Relaxed structures: P6/mmm TaB2(0001) on 4H SiC(0001)A

4 cells of TaB2(0001) on 4 of SiC(0001)A, with [2-1-10] along [11-20]; the film is strained by −0.3% and −0.3% in the plane and +0.4% along its normal. The learned potential PET-MAD placed the film on the substrate, for up to three pairs of terminations. DFT then relaxed up to 6 Å on each side of the interface, with the rest of the substrate held and the rest of the film rigid, and the same atoms of each slab alone.

The strained slab of P6/mmm TaB2(0001) alone (32 B and 16 Ta atoms), relaxed in r2SCAN+rVV10:
48
Lattice="6.1479 0 0 -3.074 5.3243 0 0 0 25.6" pbc="T T F"
Ta 3.072 0.002 7.118
Ta 6.146 0.002 7.118
Ta 1.535 2.664 7.118
Ta 4.609 2.664 7.118
B 1.535 0.889 8.626
B 4.609 0.889 8.626
B -0.002 1.776 8.625
B 3.072 1.776 8.626
B -0.003 3.552 8.626
B 3.071 3.552 8.626
B -1.539 4.438 8.626
B 1.536 4.438 8.626
Ta 3.072 0.002 10.29
Ta 6.146 0.002 10.29
Ta 1.535 2.664 10.29
Ta 4.609 2.664 10.29
B 1.535 0.889 11.951
B 4.609 0.889 11.951
B -0.002 1.776 11.951
B 3.072 1.776 11.951
B -0.002 3.551 11.951
B 3.072 3.551 11.951
B -1.539 4.439 11.951
B 1.535 4.439 11.951
Ta 3.072 0.002 13.612
Ta 6.146 0.002 13.612
Ta 1.535 2.664 13.612
Ta 4.609 2.664 13.612
B 1.534 0.889 15.257
B 4.608 0.889 15.257
B -0.002 1.776 15.257
B 3.072 1.776 15.257
B -0.003 3.551 15.257
B 3.071 3.551 15.257
B -1.539 4.438 15.257
B 1.535 4.438 15.257
Ta 3.072 0 16.896
Ta 6.146 0 16.896
Ta 1.535 2.662 16.896
Ta 4.609 2.662 16.896
B 1.536 0.886 18.529
B 4.61 0.886 18.529
B 0 1.775 18.529
B 3.074 1.775 18.529
B -0.001 3.549 18.529
B 3.073 3.549 18.529
B -1.537 4.437 18.529
B 1.537 4.437 18.529

The interface (32 B, 40 C, 40 Si and 16 Ta atoms), relaxed in r2SCAN+rVV10:
128
Lattice="6.1479 0 0 -3.074 5.3243 0 0 0 50.4" pbc="T T F"
C 1.532 0.915 6.62
C 0.015 3.538 6.63
C 3.045 3.537 6.625
Si 1.531 2.664 7.051
Si -1.545 2.845 7.126
Si -2.903 5.225 7.135
Si -0.171 5.233 7.127
C 3.09 0.01 9.035
C 6.129 0.01 9.037
C 4.609 2.639 9.036
C 1.536 2.662 9.041
Si 0.011 1.781 9.642
Si 3.061 1.78 9.643
Si -1.537 4.435 9.645
Si 1.536 4.423 9.642
C 0 1.775 11.538
C 3.074 1.775 11.538
C -1.537 4.437 11.538
C 1.537 4.437 11.538
Si 0 0 12.162
Si 3.074 0 12.162
Si -1.537 2.662 12.162
Si 1.537 2.662 12.162
C 0 0 14.047
C 3.074 0 14.047
C -1.537 2.662 14.047
C 1.537 2.662 14.047
Si 1.537 0.887 14.678
Si 4.611 0.887 14.678
Si 0 3.549 14.678
Si 3.074 3.549 14.678
C 1.537 0.887 16.57
C 4.611 0.887 16.57
C 0 3.549 16.57
C 3.074 3.549 16.57
Si 0 0 17.193
Si 3.074 0 17.193
Si -1.537 2.662 17.193
Si 1.537 2.662 17.193
C 0 0 19.079
C 3.074 0 19.079
C -1.537 2.662 19.079
C 1.537 2.662 19.079
Si 0 1.775 19.709
Si 3.074 1.775 19.709
Si -1.537 4.437 19.709
Si 1.537 4.437 19.709
C 0 1.775 21.601
C 3.074 1.775 21.601
C -1.537 4.437 21.601
C 1.537 4.437 21.601
Si 0 0 22.224
Si 3.074 0 22.224
Si -1.537 2.662 22.224
Si 1.537 2.662 22.224
C 0 0 24.11
C 3.074 0 24.11
C -1.537 2.662 24.11
C 1.537 2.662 24.11
Si 1.537 0.887 24.741
Si 4.611 0.887 24.741
Si 0 3.549 24.741
Si 3.074 3.549 24.741
C 3.074 3.55 26.596
C 1.544 0.884 26.653
C 4.606 0.885 26.653
C 0 3.556 26.652
Si 1.559 2.674 27.24
Si 4.59 2.675 27.24
Si 3.075 5.3 27.241
Si 3.076 0 27.306
C 1.566 2.677 29.111
C 4.584 2.679 29.11
C 3.077 5.294 29.113
C 3.077 0 29.279
Si 0 1.776 29.583
Si 3.075 1.806 29.871
Si -1.561 4.422 29.871
Si 1.567 4.42 29.869
C -0.009 1.788 31.32
Ta 3.069 0.012 32.352
Ta 6.127 0.031 32.422
Ta -1.542 2.675 32.419
Ta 1.508 2.68 32.421
B 3.061 1.78 33.943
B -1.54 4.46 33.943
B 1.513 4.46 33.95
B 1.528 0.902 33.956
B 4.596 0.904 33.959
B -0.013 1.792 34.022
B -0.014 3.568 33.959
B 3.065 3.564 33.987
Ta 3.061 0.017 35.626
Ta 6.133 0.004 35.613
Ta 1.534 2.687 35.613
Ta 4.597 2.679 35.611
B 1.526 0.903 37.277
B 4.6 0.903 37.277
B -0.011 1.79 37.277
B 3.063 1.79 37.277
B -0.011 3.565 37.277
B 3.063 3.565 37.277
B -1.548 4.453 37.277
B 1.526 4.453 37.277
Ta 3.063 0.016 38.938
Ta 6.137 0.016 38.938
Ta 1.526 2.678 38.938
Ta 4.6 2.678 38.938
B 1.525 0.903 40.583
B 4.599 0.903 40.583
B -0.011 1.79 40.583
B 3.063 1.79 40.583
B -0.012 3.565 40.583
B 3.062 3.565 40.583
B -1.548 4.452 40.583
B 1.526 4.452 40.583
Ta 3.063 0.013 42.222
Ta 6.137 0.013 42.222
Ta 1.526 2.675 42.222
Ta 4.6 2.675 42.222
B 1.527 0.9 43.855
B 4.601 0.9 43.855
B -0.009 1.789 43.855
B 3.065 1.789 43.855
B -0.01 3.562 43.855
B 3.064 3.562 43.855
B -1.546 4.451 43.855
B 1.528 4.451 43.855

The interface (32 B, 40 C, 40 Si and 16 Ta atoms), relaxed in r2SCAN+rVV10:
128
Lattice="6.1479 0 0 -3.074 5.3243 0 0 0 50.4" pbc="T T F"
C 0.018 0.01 6.616
C 3.049 0.013 6.621
C 1.536 2.64 6.624
Si 4.608 0.702 7.125
Si 1.532 0.888 7.053
Si 0.149 3.639 7.122
Si 2.921 3.638 7.121
C 1.536 0.887 9.04
C 4.61 0.903 9.034
C -0.016 3.542 9.034
C 3.088 3.54 9.033
Si 0.014 0.008 9.618
Si 3.058 0.009 9.62
Si 1.536 2.645 9.619
Si 4.611 2.661 9.628
C 0 0 11.518
C 3.074 0 11.518
C -1.537 2.662 11.518
C 1.537 2.662 11.518
Si 0 1.775 12.149
Si 3.074 1.775 12.149
Si -1.537 4.437 12.149
Si 1.537 4.437 12.149
C 0 1.775 14.041
C 3.074 1.775 14.041
C -1.537 4.437 14.041
C 1.537 4.437 14.041
Si 0 0 14.664
Si 3.074 0 14.664
Si -1.537 2.662 14.664
Si 1.537 2.662 14.664
C 0 0 16.549
C 3.074 0 16.549
C -1.537 2.662 16.549
C 1.537 2.662 16.549
Si 1.537 0.887 17.18
Si 4.611 0.887 17.18
Si 0 3.549 17.18
Si 3.074 3.549 17.18
C 1.537 0.887 19.072
C 4.611 0.887 19.072
C 0 3.549 19.072
C 3.074 3.549 19.072
Si 0 0 19.695
Si 3.074 0 19.695
Si -1.537 2.662 19.695
Si 1.537 2.662 19.695
C 0 0 21.581
C 3.074 0 21.581
C -1.537 2.662 21.581
C 1.537 2.662 21.581
Si 0 1.775 22.211
Si 3.074 1.775 22.211
Si -1.537 4.437 22.211
Si 1.537 4.437 22.211
C 0 1.775 24.103
C 3.074 1.775 24.103
C -1.537 4.437 24.103
C 1.537 4.437 24.103
Si 0 0 24.727
Si 3.074 0 24.727
Si -1.537 2.662 24.727
Si 1.537 2.662 24.727
C 3.083 0.006 26.614
C 6.141 0.005 26.614
C 1.537 2.663 26.63
C 4.611 2.652 26.613
Si 1.538 0.866 27.231
Si -0.02 3.562 27.23
Si 3.094 3.561 27.23
Si 4.612 0.887 27.277
C 1.539 0.859 29.111
C -0.027 3.566 29.108
C 3.101 3.564 29.109
C 4.613 0.887 29.255
Si 1.536 2.664 29.575
Si -1.536 2.689 29.862
Si -3.048 5.31 29.86
Si -0.021 5.312 29.862
C 1.528 2.675 31.316
Ta 1.515 0.919 32.416
Ta 4.606 0.899 32.358
Ta -0.005 3.562 32.412
Ta 3.043 3.567 32.416
B 3.07 0.022 33.941
B 6.124 0.023 33.948
B 4.598 2.668 33.941
B -0.014 1.792 33.958
B 3.064 1.789 33.954
B 1.524 2.679 34.02
B -1.547 4.451 33.984
B 1.523 4.454 33.958
Ta 1.522 0.89 35.611
Ta 4.598 0.904 35.624
Ta -0.015 3.567 35.61
Ta 3.071 3.574 35.611
B 3.062 0.015 37.274
B 6.136 0.015 37.274
B -0.012 1.79 37.274
B 3.062 1.79 37.274
B 1.525 2.678 37.274
B 4.599 2.678 37.274
B -1.549 4.452 37.274
B 1.525 4.452 37.274
Ta 1.525 0.903 38.936
Ta 4.599 0.903 38.936
Ta -0.012 3.565 38.936
Ta 3.062 3.565 38.936
B 3.062 0.015 40.58
B 6.136 0.015 40.58
B -0.012 1.79 40.58
B 3.062 1.79 40.58
B 1.525 2.677 40.58
B 4.599 2.677 40.58
B -1.549 4.452 40.58
B 1.525 4.452 40.58
Ta 1.526 0.901 42.22
Ta 4.6 0.901 42.22
Ta -0.011 3.563 42.22
Ta 3.063 3.563 42.22
B 3.065 0.014 43.852
B 6.139 0.014 43.852
B -0.01 1.788 43.852
B 3.064 1.788 43.852
B 1.528 2.676 43.852
B 4.602 2.676 43.852
B -1.547 4.45 43.852
B 1.527 4.45 43.852
